Relaxed point defects in BiTiNbO6 (P1)

Each is one defect in a periodic cell, named by the atoms that it adds and removes. Nearby atoms may have rearranged, and its site needn't be the most stable one. Unless it was free, the lattice is the bulk crystal's, which may come from another functional.

One interstitial Ti atom (Bi10Nb10O60Ti11, charge +3, atomic moments summing to 0.9 μB), loosely relaxed in r2SCAN:
91
Lattice="7.8906 2.5081 6.64 1.6886 -9.3767 -6.6454 8.9621 4.3693 -6.6834" pbc="T T T"
Bi 10.782 -4.947 -13.12
O 11.009 -3.638 -11.212
Bi 9.102 -3.855 -9.939
O 7.744 -6.494 -9.568
O 10.195 -5.658 -8.72
O 15.103 -2.508 -8.545
Ti 10.357 -0.732 -8.522
O 9.622 -2.419 -8.366
O 7.303 -4.086 -8.176
Nb 6.61 -5.846 -8.099
O 12.581 -4.107 -8.132
O 12.016 -0.955 -7.791
O 9.23 -0.071 -7.041
O 14.512 -0.115 -7.011
Bi 7.957 -2.49 -6.687
Bi 13.276 -2.49 -6.634
O 7.352 1.343 -6.182
O 6.316 -5.652 -6.125
O 12.605 1.258 -6.119
O 3.578 -4.474 -5.584
O 8.923 -4.544 -5.639
O 9.854 2.455 -5.602
O 6.003 -2.956 -5.457
O 11.378 -3.013 -5.425
O 16.619 -2.886 -5.428
Ti 8.012 -6.265 -5.315
Ti 8.988 0.516 -5.14
Ti 14.287 0.506 -5.087
Ti 2.715 -6.344 -5.049
Nb 5.296 -4.55 -4.803
Nb 10.638 -4.589 -4.767
Nb 11.581 2.302 -4.797
Nb 6.307 2.355 -4.832
O 8.225 -1.059 -4.601
O 13.517 -1.109 -4.624
O 5.453 0.391 -4.393
O 10.665 0.384 -4.385
O 4.401 -6.475 -4.298
O 15.951 0.368 -4.323
O 9.461 -6.482 -4.027
O 7.072 -5.276 -3.754
O 7.989 1.514 -3.789
O 13.272 1.487 -3.763
O 1.716 -5.402 -3.722
Bi 6.404 -1.328 -3.358
Bi 12.48 5.445 -3.38
Bi 11.697 -1.336 -3.349
O 5.053 -3.954 -2.894
O 10.375 -3.995 -2.895
O 11.323 2.87 -2.901
O 16.639 2.887 -2.925
Ti 7.95 -6.865 -2.643
O 12.804 -3.13 -2.155
O 13.789 3.73 -2.152
O 2.238 -3.128 -2.088
O 7.542 -3.094 -2
Ti 11.98 -5.142 -1.853
Ti 6.635 -4.846 -1.882
Ti 7.714 1.76 -1.934
Ti 12.959 1.781 -1.893
O 6.885 0.096 -1.754
O 12.241 0.08 -1.755
O 1.733 0.025 -1.641
O 4.602 -1.566 -1.477
O 9.944 -1.589 -1.504
O 8.446 -5.447 -1.352
Nb 9.314 -3.331 -1.352
Nb 10.221 3.506 -1.359
Nb 15.494 3.51 -1.442
Nb 3.945 -3.345 -1.337
O 4.083 1.537 -1.169
O 9.359 1.48 -1.217
O 14.645 1.566 -1.181
O 6.601 2.397 -0.366
O 11.86 2.414 -0.369
O 10.865 -4.479 -0.342
Bi 5.297 -0.049 -0.051
Bi 10.625 0.007 -0.027
O 8.91 -3.198 0.557
O 9.852 3.607 0.579
O 6.199 -1.966 1.059
O 12.443 4.943 1.081
O 8.679 -0.454 1.272
O 3.319 -0.426 1.274
Ti 11.65 3.001 1.528
Nb 7.913 -2.058 1.855
O 11.04 1.355 2.09
O 5.576 1.589 2.356
O 10.565 3.904 2.9
Bi 9.256 1.11 3.331
O 7.082 1.051 4.962

One interstitial Nb atom (Bi10Nb11O60Ti10, charge +5), loosely relaxed in r2SCAN:
91
Lattice="7.8906 2.5081 6.64 1.6886 -9.3767 -6.6454 8.9621 4.3693 -6.6834" pbc="T T T"
O 10.89 -3.462 -10.983
Bi 8.741 -3.988 -10.068
O 7.739 -6.511 -9.529
Nb 11.648 -2.691 -9.342
O 10.219 -5.636 -8.807
O 9.863 -2.482 -8.556
Ti 10.292 -0.358 -8.565
O 12.564 -4.051 -8.382
O 15.032 -2.494 -8.285
O 7.287 -4.128 -8.129
O 12.06 -1.117 -8.125
Nb 6.603 -5.897 -7.984
O 9.267 -0.085 -7.037
O 14.53 -0.116 -7.031
Bi 8.001 -2.505 -6.621
Bi 13.446 -2.472 -6.401
O 12.584 1.129 -6.115
O 7.338 1.273 -6.11
O 6.257 -5.815 -6.047
O 3.671 -4.559 -5.65
O 8.858 -4.441 -5.557
O 9.898 2.388 -5.623
Ti 2.729 -6.194 -5.366
O 6.132 -3.039 -5.417
O 11.369 -2.888 -5.436
O 16.517 -2.897 -5.356
Ti 8.094 -6.387 -5.129
Ti 9.02 0.516 -5.056
Ti 14.292 0.531 -5.078
Nb 10.626 -4.508 -4.852
Nb 5.399 -4.603 -4.751
Nb 6.298 2.275 -4.784
Nb 11.604 2.296 -4.818
O 8.227 -1.106 -4.658
O 13.724 -1.182 -4.543
O 5.381 0.389 -4.371
O 10.665 0.359 -4.285
O 15.986 0.403 -4.342
O 4.131 -6.497 -4.002
O 1.759 -5.263 -3.751
O 13.288 1.425 -3.751
O 7.994 1.479 -3.751
O 6.963 -5.528 -3.738
Bi 6.419 -1.342 -3.363
Bi 11.721 -1.364 -3.265
Bi 13.076 5.47 -3.347
O 5.093 -4.02 -2.893
O 10.356 -3.994 -2.942
O 11.365 2.825 -2.899
O 16.633 2.934 -2.92
O 7.518 -3.139 -2.181
O 12.786 -3.168 -2.063
O 13.795 3.73 -2.145
O 2.255 -3.093 -1.957
Ti 12.013 -5.127 -1.949
Ti 12.975 1.733 -1.864
Ti 7.634 1.767 -1.89
Ti 6.706 -5.166 -1.835
O 6.955 0.071 -1.754
O 12.266 0.042 -1.691
O 9.941 -1.591 -1.557
Nb 9.214 -3.345 -1.492
O 4.669 -1.61 -1.492
O 16.13 5.318 -1.528
Nb 10.185 3.349 -1.423
Nb 15.494 3.54 -1.364
Nb 4.067 -3.343 -1.335
O 8.393 -5.322 -1.165
O 4.078 1.462 -1.227
O 9.346 1.525 -1.166
O 14.644 1.561 -1.135
O 10.906 -4.47 -0.362
O 11.847 2.35 -0.37
O 6.58 2.406 -0.367
Bi 5.347 -0.003 -0.008
Bi 10.592 -0.017 -0.023
O 9.994 3.861 0.434
O 8.934 -3.125 0.497
O 12.463 4.95 1.046
O 6.179 -1.978 1.059
O 8.61 -0.453 1.187
O 3.439 -0.471 1.329
Ti 11.592 2.999 1.505
Nb 7.905 -2.045 1.832
O 5.89 1.312 2.098
O 10.831 1.43 2.051
O 8.107 2.902 2.212
O 10.595 4.009 2.846
Bi 8.994 1.195 3.258
O 9.461 2.602 4.895
Bi 7.903 2.456 6.581

One interstitial Nb atom (Bi10Nb11O60Ti10, charge +4, atomic moments summing to 0.9 μB), loosely relaxed in r2SCAN:
91
Lattice="7.8906 2.5081 6.64 1.6886 -9.3767 -6.6454 8.9621 4.3693 -6.6834" pbc="T T T"
O 10.911 -3.432 -10.998
Bi 8.765 -3.982 -10.051
O 7.737 -6.521 -9.537
Nb 11.622 -2.566 -9.296
O 10.207 -5.648 -8.805
O 9.772 -2.555 -8.553
Ti 10.323 -0.414 -8.56
O 12.497 -4.009 -8.306
O 15.01 -2.485 -8.308
O 7.287 -4.126 -8.14
Nb 6.615 -5.896 -7.992
O 12.153 -1.074 -8.028
O 9.241 -0.124 -7.008
O 14.562 -0.098 -7.017
Bi 7.989 -2.503 -6.629
Bi 13.467 -2.471 -6.403
O 6.26 -5.791 -6.058
O 7.335 1.25 -6.113
O 12.595 1.155 -6.115
O 3.656 -4.558 -5.647
O 8.861 -4.444 -5.565
O 9.889 2.391 -5.619
Ti 2.738 -6.244 -5.371
O 6.101 -3.027 -5.419
O 11.378 -2.91 -5.444
O 16.527 -2.935 -5.41
Ti 8.079 -6.38 -5.117
Ti 9.017 0.491 -5.079
Ti 14.293 0.534 -5.08
Nb 5.376 -4.599 -4.756
Nb 10.62 -4.522 -4.846
Nb 6.303 2.264 -4.789
Nb 11.598 2.302 -4.819
O 8.238 -1.122 -4.631
O 13.692 -1.155 -4.537
O 5.386 0.365 -4.38
O 10.672 0.357 -4.306
O 15.986 0.406 -4.335
O 4.166 -6.505 -4.036
O 1.788 -5.271 -3.751
O 7.991 1.471 -3.757
O 13.287 1.452 -3.755
O 6.969 -5.5 -3.742
Bi 6.424 -1.351 -3.351
Bi 11.724 -1.359 -3.281
Bi 13.022 5.452 -3.347
O 5.096 -4.011 -2.889
O 10.358 -3.998 -2.94
O 11.363 2.862 -2.907
O 16.635 2.94 -2.937
O 7.526 -3.14 -2.171
O 12.795 -3.173 -2.073
O 13.811 3.727 -2.134
Ti 12.019 -5.136 -1.954
O 2.281 -3.086 -1.99
Ti 12.974 1.75 -1.871
Ti 7.656 1.765 -1.894
Ti 6.701 -5.154 -1.84
O 6.963 0.067 -1.749
O 12.254 0.058 -1.712
O 9.937 -1.593 -1.553
Nb 9.221 -3.349 -1.482
O 4.678 -1.587 -1.495
O 16.152 5.303 -1.521
Nb 10.192 3.406 -1.425
Nb 15.519 3.519 -1.374
Nb 4.063 -3.323 -1.334
O 8.389 -5.331 -1.172
O 4.083 1.461 -1.225
O 9.357 1.537 -1.179
O 14.637 1.545 -1.144
O 10.908 -4.48 -0.383
O 6.58 2.4 -0.364
O 11.846 2.376 -0.382
Bi 5.357 0.004 -0.016
Bi 10.582 -0.011 -0.035
O 8.937 -3.137 0.504
O 9.968 3.817 0.457
O 12.458 4.926 1.05
O 6.188 -1.968 1.065
O 8.62 -0.454 1.179
O 3.422 -0.462 1.311
Ti 11.597 2.987 1.503
Nb 7.909 -2.043 1.837
O 5.824 1.331 2.105
O 10.836 1.418 2.051
O 8.08 2.895 2.242
O 10.599 3.997 2.847
Bi 9.005 1.169 3.279
O 9.48 2.59 4.897
Bi 7.895 2.441 6.581

One interstitial Bi atom (Bi11Nb10O60Ti10, charge +5), loosely relaxed in r2SCAN:
91
Lattice="7.8906 2.5081 6.64 1.6886 -9.3767 -6.6454 8.9621 4.3693 -6.6834" pbc="T T T"
O 10.785 -3.476 -11.552
Bi 8.291 -3.937 -10.185
O 7.782 -6.46 -9.519
Bi 11.41 -3.133 -9.388
O 10.491 -5.286 -8.902
O 9.546 -2.35 -8.494
Ti 10.263 -0.561 -8.503
O 15.068 -2.454 -8.247
O 7.189 -4.098 -8.128
Nb 6.609 -5.922 -7.965
O 12.907 -4.267 -7.986
O 11.973 -1.048 -7.99
O 9.283 -0.022 -6.992
Bi 8.005 -2.55 -6.629
Bi 18.41 -2.447 -6.597
Bi 13.482 -2.573 -6.533
O 7.401 1.452 -6.187
O 6.335 -5.751 -6.051
O 12.568 1.173 -6.129
O 3.704 -4.436 -5.708
O 8.899 -4.561 -5.568
O 11.377 -2.983 -5.453
O 9.88 2.471 -5.515
Ti 2.745 -6.166 -5.352
O 16.424 -2.878 -5.398
O 6.137 -3.024 -5.347
Ti 14.315 0.596 -5.179
Ti 8.077 -6.433 -5.087
Ti 9.016 0.534 -5.068
Nb 5.363 -4.619 -4.757
Nb 10.652 -4.578 -4.849
Nb 6.294 2.247 -4.774
Nb 11.592 2.282 -4.775
O 8.186 -1.051 -4.651
O 14.078 -1.163 -4.487
O 16.052 0.508 -4.492
O 5.432 0.366 -4.381
O 4.243 -6.52 -4.309
O 10.657 0.352 -4.294
O 1.745 -5.38 -3.812
O 7.963 1.495 -3.751
O 6.974 -5.561 -3.708
O 13.291 1.334 -3.73
Bi 6.418 -1.417 -3.385
Bi 11.811 -1.325 -3.281
Bi 13.009 5.511 -3.323
O 10.355 -4.016 -2.968
O 5.068 -4.045 -2.885
O 16.557 2.686 -2.873
O 11.411 2.747 -2.842
O 7.555 -3.146 -2.256
O 2.161 -3.067 -2.151
O 12.801 -3.17 -2.11
O 13.811 3.712 -2.136
Ti 11.985 -5.074 -1.925
Ti 7.599 1.664 -1.877
Ti 6.699 -5.086 -1.839
O 10.07 -1.539 -1.795
Ti 13.015 1.75 -1.85
O 6.971 -0.005 -1.717
O 12.266 0.032 -1.62
Nb 9.259 -3.292 -1.525
O 4.558 -1.628 -1.517
Nb 3.944 -3.363 -1.391
Nb 10.274 3.376 -1.359
Nb 15.539 3.51 -1.424
O 4.042 1.51 -1.179
O 9.307 1.554 -1.217
O 14.672 1.556 -1.104
O 8.349 -5.182 -1.033
O 10.839 -4.365 -0.474
O 5.543 -4.414 -0.386
O 6.586 2.384 -0.372
O 11.888 2.244 -0.281
Bi 10.617 -0.056 -0.141
Bi 5.26 -0.038 0.014
O 9.037 -2.653 0.368
O 9.939 3.631 0.551
O 6.218 -1.899 1.043
O 12.422 4.897 1.131
O 3.448 -0.47 1.41
Ti 11.607 2.948 1.558
O 8.549 -0.157 1.808
Nb 7.944 -1.994 1.868
O 5.754 1.286 2.035
O 10.862 1.36 2.205
O 8.065 2.777 2.377
O 10.6 3.935 2.904
Bi 9.091 1.195 3.403
O 7.401 0.835 4.769
O 9.482 2.578 4.973

One interstitial Bi atom (Bi11Nb10O60Ti10, charge +3), loosely relaxed in r2SCAN:
91
Lattice="7.8906 2.5081 6.64 1.6886 -9.3767 -6.6454 8.9621 4.3693 -6.6834" pbc="T T T"
O 10.953 -3.66 -11.181
Bi 9.073 -3.834 -9.971
O 7.721 -6.39 -9.562
O 10.174 -5.595 -8.664
Ti 10.357 -0.749 -8.59
O 14.907 -2.506 -8.405
O 9.543 -2.41 -8.346
O 7.202 -4.044 -8.153
O 12.582 -4.136 -8.143
Nb 6.612 -5.824 -8.002
O 12.015 -1.007 -7.873
O 9.218 -0.039 -7.089
O 14.54 -0.101 -7.026
Bi 7.914 -2.497 -6.679
Bi 13.238 -2.539 -6.649
O 7.302 1.419 -6.241
O 6.3 -5.611 -6.083
O 12.544 1.127 -6.096
O 9.863 2.427 -5.673
O 8.858 -4.46 -5.556
O 14.113 -4.413 -5.584
O 16.552 -2.849 -5.463
O 3.53 -4.472 -5.441
O 5.844 -2.923 -5.404
O 11.364 -2.991 -5.336
Ti 8.942 0.632 -5.347
Ti 2.702 -6.451 -5.063
Ti 14.329 0.507 -5.113
Ti 7.991 -6.37 -5.046
Nb 10.568 -4.602 -4.78
Nb 11.569 2.262 -4.807
Nb 6.293 2.398 -4.831
Nb 5.3 -4.623 -4.737
O 8.002 -0.911 -4.681
O 13.728 -1.175 -4.579
O 5.42 0.483 -4.426
O 4.393 -6.504 -4.293
O 10.477 0.341 -4.303
O 15.976 0.392 -4.334
O 13.228 1.393 -3.771
O 7.986 1.601 -3.788
O 1.685 -5.439 -3.73
O 7.003 -5.358 -3.713
Bi 5.838 -1.398 -3.504
Bi 12.654 5.448 -3.404
Bi 11.997 -1.404 -3.32
O 16.635 2.893 -2.987
O 10.363 -4.114 -2.861
O 11.307 2.83 -2.922
O 5.123 -3.978 -2.831
Bi 8.838 -0.517 -2.595
O 7.805 -2.71 -2.209
O 13.796 3.729 -2.229
O 2.221 -3.167 -2.077
O 12.796 -3.164 -2.141
O 6.833 0.167 -1.882
Ti 12.967 1.767 -1.886
Ti 7.587 2.035 -1.884
Ti 6.589 -5.208 -1.849
Ti 11.991 -5.149 -1.849
O 1.709 0.018 -1.665
O 12.314 0.052 -1.675
O 4.547 -1.601 -1.473
Nb 15.51 3.572 -1.519
Nb 10.257 3.502 -1.375
Nb 9.27 -3.482 -1.339
Nb 3.92 -3.401 -1.319
O 10.259 -1.797 -1.269
O 9.255 1.438 -1.287
O 8.29 -5.299 -1.177
O 14.638 1.585 -1.179
O 4.085 1.536 -1.146
O 11.835 2.419 -0.39
O 6.541 2.467 -0.358
O 10.901 -4.581 -0.294
Bi 16.846 6.866 -0.051
Bi 5.302 -0.021 -0.02
Bi 10.83 -0.065 0.211
O 8.912 -3.242 0.571
O 9.871 3.642 0.551
O 6.192 -1.975 1.06
O 8.732 -0.492 1.167
O 3.366 -0.518 1.263
Ti 11.583 3.061 1.528
Nb 7.938 -2.061 1.812
O 5.505 1.424 2.059
O 11.216 1.344 2.19
O 7.963 2.838 2.351
O 10.585 3.907 2.906
Bi 9.088 1.146 3.392
O 7.307 0.95 4.993

O in place of one Ti atom (Bi10Nb10O61Ti9, charge +2), loosely relaxed in r2SCAN:
90
Lattice="7.8906 2.5081 6.64 1.6886 -9.3767 -6.6454 8.9621 4.3693 -6.6834" pbc="T T T"
O 10.918 -3.62 -11.306
Bi 9.09 -3.853 -9.984
O 7.751 -6.437 -9.589
O 10.273 -5.612 -8.755
Ti 10.368 -0.681 -8.524
O 7.292 -4.002 -8.338
O 9.566 -2.405 -8.345
O 12.758 -4.055 -8.219
Nb 6.622 -5.782 -8.094
O 15.406 -2.423 -7.991
O 11.961 -0.975 -7.65
O 9.211 -0.131 -6.999
O 14.309 -0.05 -6.864
Bi 7.974 -2.504 -6.794
Bi 9.033 4.283 -6.595
Bi 13.226 -2.409 -6.496
O 12.677 1.778 -6.266
O 6.433 -5.308 -6.214
O 7.314 1.243 -6.132
O 3.641 -4.49 -5.595
O 8.907 -4.471 -5.598
O 9.839 2.467 -5.572
O 11.389 -2.959 -5.383
O 16.632 -2.951 -5.418
Ti 2.662 -6.403 -5.152
Ti 8.056 -6.347 -5.229
Ti 8.998 0.536 -5.13
Ti 14.278 0.617 -5.119
Nb 10.595 -4.587 -4.768
O 5.967 -2.802 -4.822
Nb 6.322 2.314 -4.8
Nb 11.595 2.373 -4.773
Nb 5.302 -4.655 -4.697
O 13.441 -1.071 -4.643
O 4.401 -6.636 -4.541
O 8.213 -1.074 -4.542
O 10.705 0.406 -4.464
O 5.426 0.27 -4.302
O 15.92 0.38 -4.347
O 6.829 -5.882 -3.895
O 13.196 1.476 -3.781
O 1.713 -5.442 -3.725
O 8.007 1.482 -3.743
Bi 6.48 -1.338 -3.326
Bi 11.692 -1.321 -3.321
O 4.82 -4.39 -2.872
O 10.272 -3.991 -2.901
O 16.649 2.863 -2.898
O 11.296 2.737 -2.829
O 7.517 -2.883 -2.277
O 12.775 -3.107 -2.164
O 13.813 3.734 -2.207
O 2.251 -3.193 -2.016
O 4.86 -1.778 -2.007
Ti 12.923 1.774 -1.872
Ti 7.743 1.851 -1.875
Ti 11.94 -5.054 -1.841
O 1.752 0.049 -1.655
O 6.837 0.098 -1.725
O 12.254 0.07 -1.715
O 6.907 -5.612 -1.594
O 16.209 5.278 -1.554
O 9.887 -1.534 -1.495
Nb 4.055 -3.481 -1.404
Nb 9.154 -3.215 -1.442
Nb 15.493 3.524 -1.425
Nb 10.321 3.625 -1.381
O 8.193 -5.424 -1.223
O 14.615 1.539 -1.185
O 9.314 1.524 -1.09
O 4.015 1.657 -1.06
O 6.564 2.509 -0.482
O 10.715 -4.473 -0.429
O 11.875 2.429 -0.333
Bi 5.155 -0.094 -0.118
Bi 10.604 0.045 0.069
O 8.835 -3.164 0.494
O 9.959 3.77 0.545
O 6.21 -1.888 1.114
O 12.469 4.91 1.136
O 8.718 -0.47 1.282
O 5.675 1.22 1.64
Ti 11.588 2.998 1.577
O 3.241 -0.192 1.669
Nb 7.932 -2.049 1.876
O 10.847 1.419 2.064
O 7.992 2.855 2.301
O 10.572 3.971 2.933
Bi 4.043 1.316 3.124
Bi 9.061 1.137 3.407

O in place of one Ti atom (Bi10Nb10O61Ti9, charge -2), loosely relaxed in r2SCAN:
90
Lattice="7.8906 2.5081 6.64 1.6886 -9.3767 -6.6454 8.9621 4.3693 -6.6834" pbc="T T T"
O 11.71 -3.789 -10.905
O 10.357 -1.305 -10.26
Bi 9.589 -3.475 -10.002
O 7.705 -6.551 -9.529
O 10.21 -5.554 -8.789
Ti 10.337 -0.675 -8.495
O 14.902 -2.418 -8.417
O 12.641 -4.099 -8.151
O 7.292 -4.064 -8.142
O 9.684 -2.429 -8.102
Nb 6.645 -5.811 -8.036
O 12.021 -0.944 -7.813
O 14.532 -0.077 -7.035
O 9.222 -0.018 -7.009
Bi 13.257 -2.475 -6.677
Bi 7.943 -2.518 -6.639
O 6.205 -5.664 -6.107
O 12.559 1.235 -6.143
O 7.286 1.273 -6.112
O 8.822 -4.456 -5.642
O 3.58 -4.299 -5.602
O 9.858 2.442 -5.626
O 11.307 -2.947 -5.511
O 16.648 -2.867 -5.375
O 6.024 -2.919 -5.305
Ti 7.95 -6.354 -5.083
Ti 14.244 0.506 -5.113
Ti 8.966 0.553 -5.095
O 3.352 -7.035 -4.909
Nb 10.555 -4.541 -4.854
Nb 5.201 -4.553 -4.817
Nb 11.571 2.328 -4.832
Nb 6.329 2.41 -4.808
O 13.434 -1.068 -4.609
O 8.26 -1.041 -4.536
O 5.39 0.354 -4.355
O 15.855 0.335 -4.295
O 10.65 0.399 -4.345
O 4.3 -6.392 -3.961
O 6.981 -5.387 -3.757
O 12.26 -5.357 -3.827
O 13.259 1.527 -3.779
O 8.003 1.567 -3.765
Bi 6.433 -1.385 -3.321
Bi 11.635 -1.371 -3.345
Bi 12.655 5.484 -3.286
O 10.287 -3.857 -3.07
O 5.06 -3.977 -2.883
O 11.336 2.887 -2.925
O 16.607 2.963 -2.916
O 2.256 -3.163 -2.166
O 7.557 -3.188 -2.153
O 12.831 -3.137 -2.174
O 13.791 3.77 -2.089
Ti 12.009 -5.096 -1.957
Ti 6.702 -5.078 -1.897
Ti 7.637 1.805 -1.891
Ti 12.965 1.778 -1.901
O 12.227 0.073 -1.779
O 6.957 0.105 -1.745
O 4.619 -1.581 -1.48
O 9.921 -1.591 -1.473
O 16.198 5.35 -1.507
Nb 3.967 -3.352 -1.378
Nb 10.21 3.525 -1.405
Nb 15.526 3.571 -1.401
Nb 9.285 -3.376 -1.329
O 8.347 -5.416 -1.223
O 4.05 1.516 -1.157
O 9.307 1.573 -1.199
O 14.634 1.553 -1.207
O 10.78 -4.565 -0.686
O 11.872 2.412 -0.383
O 6.54 2.456 -0.371
Bi 5.291 0.008 0.015
Bi 10.573 -0.004 -0.017
O 8.722 -3.224 0.484
O 9.91 3.721 0.496
O 6.169 -1.95 1.125
O 12.483 4.961 1.064
O 3.362 -0.459 1.192
O 8.691 -0.524 1.261
Ti 11.628 3.017 1.521
Nb 7.929 -2.158 1.848
O 5.551 1.417 2.069
O 10.846 1.433 2.069
O 7.966 2.884 2.276
Bi 9.002 1.122 3.253
O 9.583 2.51 4.847
Bi 8.028 2.577 6.528

O in place of one Ti atom (Bi10Nb10O61Ti9, charge -4), loosely relaxed in r2SCAN:
90
Lattice="7.8906 2.5081 6.64 1.6886 -9.3767 -6.6454 8.9621 4.3693 -6.6834" pbc="T T T"
O 10.915 -3.478 -11.271
Bi 9.119 -3.795 -10.038
O 7.759 -6.412 -9.634
O 10.234 -5.581 -8.782
Ti 10.337 -0.593 -8.571
O 9.619 -2.306 -8.441
O 7.311 -4.024 -8.161
O 12.587 -4.045 -8.182
Nb 6.711 -5.818 -8.097
O 15.33 -3.139 -7.936
O 12.011 -0.903 -7.894
O 14.37 -0.064 -6.983
O 9.249 0.011 -7.041
Bi 7.984 -2.44 -6.693
Bi 13.267 -2.397 -6.604
O 6.318 -5.666 -6.179
O 7.277 1.024 -6.061
O 12.533 1.341 -6.148
O 3.636 -4.455 -5.631
O 8.824 -4.408 -5.587
O 9.851 2.437 -5.585
O 6.124 -2.977 -5.475
O 11.276 -2.925 -5.472
O 13.994 -4.181 -5.322
O 16.712 -2.804 -5.319
Ti 14.223 0.493 -5.18
Ti 7.943 -6.3 -5.057
Ti 2.764 -6.244 -5.118
Ti 8.972 0.517 -5.089
Nb 6.281 2.405 -5.011
Nb 5.389 -4.58 -4.759
Nb 10.546 -4.528 -4.78
Nb 11.562 2.336 -4.829
O 13.537 -1.122 -4.626
O 8.262 -1.078 -4.536
O 15.944 0.401 -4.418
O 5.355 0.543 -4.369
O 4.377 -6.432 -4.255
O 10.638 0.401 -4.283
O 6.904 -5.479 -3.791
O 1.712 -5.269 -3.777
O 13.181 1.403 -3.786
O 7.978 1.597 -3.833
O 12.205 -5.327 -3.743
Bi 6.321 -1.313 -3.378
Bi 12.847 5.455 -3.37
Bi 11.605 -1.358 -3.227
O 4.917 -3.677 -3.1
O 10.308 -3.881 -2.924
O 11.363 2.923 -2.903
O 16.623 2.941 -2.933
O 13.963 3.613 -2.591
O 7.512 -2.767 -2.16
O 12.838 -3.102 -2.129
O 2.265 -3.049 -2.051
Ti 7.692 1.848 -1.96
Ti 12 -4.998 -1.853
Ti 12.964 1.82 -1.942
O 6.902 0.151 -1.82
O 12.222 0.116 -1.71
O 16.391 5.3 -1.571
O 4.672 -1.553 -1.47
O 10.052 -1.611 -1.519
Nb 9.003 -3.467 -1.421
Nb 4.058 -3.378 -1.405
Nb 10.262 3.588 -1.388
Nb 15.457 3.675 -1.375
O 8.502 -5.26 -1.174
O 4.095 1.544 -1.225
O 9.346 1.545 -1.243
O 14.607 1.59 -1.198
O 13.988 5.026 -0.563
O 6.59 2.464 -0.448
O 11.914 2.559 -0.392
O 10.979 -4.452 -0.303
Bi 10.541 -0.099 -0.067
Bi 5.35 0.024 -0.053
Bi 9.64 -6.686 -0.03
O 8.921 -3.025 0.5
O 9.885 3.767 0.528
O 6.134 -1.901 1.095
O 8.565 -0.393 1.206
O 3.35 -0.352 1.344
Ti 11.564 3.092 1.556
Nb 7.868 -2.017 1.865
O 5.642 1.376 2.036
O 10.954 1.499 2.138
O 7.976 2.937 2.322
Bi 9.075 1.185 3.369
O 9.582 2.651 4.91

O in place of one Ti atom (Bi10Nb10O61Ti9, charge +1, atomic moments summing to 0.9 μB), loosely relaxed in r2SCAN:
90
Lattice="7.8906 2.5081 6.64 1.6886 -9.3767 -6.6454 8.9621 4.3693 -6.6834" pbc="T T T"
O 10.905 -3.604 -11.314
Bi 9.084 -3.851 -9.997
O 7.742 -6.445 -9.595
O 10.258 -5.621 -8.76
Ti 10.368 -0.676 -8.535
O 9.562 -2.405 -8.359
O 7.299 -3.999 -8.344
O 12.701 -4.055 -8.2
Nb 6.624 -5.777 -8.098
O 15.525 -2.435 -7.961
O 11.954 -0.982 -7.673
O 9.21 -0.146 -6.998
Bi 7.984 -2.507 -6.801
O 14.268 -0.054 -6.838
Bi 9.009 4.304 -6.616
Bi 13.252 -2.401 -6.512
O 12.658 1.788 -6.27
O 6.423 -5.296 -6.231
O 7.315 1.228 -6.129
O 3.645 -4.476 -5.595
O 8.901 -4.478 -5.603
O 9.821 2.457 -5.563
O 11.373 -2.966 -5.394
O 16.643 -2.965 -5.398
Ti 2.665 -6.389 -5.155
Ti 8.049 -6.357 -5.229
Ti 9.008 0.534 -5.129
Ti 14.254 0.603 -5.098
Nb 10.595 -4.586 -4.778
O 5.981 -2.808 -4.82
Nb 6.322 2.297 -4.799
Nb 11.583 2.405 -4.782
Nb 5.308 -4.66 -4.695
O 13.449 -1.056 -4.586
O 4.387 -6.623 -4.54
O 8.221 -1.077 -4.534
O 10.712 0.397 -4.472
O 5.426 0.259 -4.302
O 15.918 0.389 -4.349
O 6.816 -5.904 -3.919
O 13.196 1.523 -3.784
O 1.713 -5.431 -3.728
O 8.002 1.465 -3.737
Bi 5.753 -8.02 -3.508
Bi 6.486 -1.338 -3.319
Bi 11.676 -1.331 -3.325
O 4.822 -4.388 -2.87
O 10.289 -3.978 -2.908
O 16.639 2.86 -2.906
O 11.284 2.738 -2.828
O 7.521 -2.889 -2.275
O 12.78 -3.103 -2.172
O 13.81 3.733 -2.176
O 2.243 -3.189 -2.011
O 4.86 -1.791 -2.008
Ti 7.731 1.845 -1.874
Ti 12.917 1.781 -1.877
Ti 11.945 -5.048 -1.848
O 1.754 0.058 -1.666
O 6.823 0.096 -1.715
O 12.242 0.075 -1.732
O 6.972 -5.571 -1.533
O 9.884 -1.544 -1.481
O 16.235 5.254 -1.549
Nb 4.049 -3.486 -1.396
Nb 9.153 -3.243 -1.443
Nb 15.495 3.514 -1.419
Nb 10.306 3.625 -1.38
O 8.312 -5.384 -1.218
O 14.611 1.525 -1.191
O 9.299 1.508 -1.093
O 4.018 1.662 -1.065
O 6.56 2.521 -0.491
O 10.741 -4.458 -0.427
O 11.872 2.427 -0.335
Bi 5.129 -0.11 -0.106
Bi 10.596 0.03 0.056
O 8.846 -3.143 0.496
O 9.944 3.737 0.553
O 6.205 -1.885 1.101
O 12.475 4.885 1.129
O 8.714 -0.464 1.285
O 3.213 -0.179 1.632
O 5.692 1.204 1.626
Ti 11.584 2.992 1.575
Nb 7.921 -2.049 1.868
O 10.853 1.413 2.076
O 7.983 2.854 2.312
O 10.58 3.977 2.927
Bi 9.053 1.142 3.405
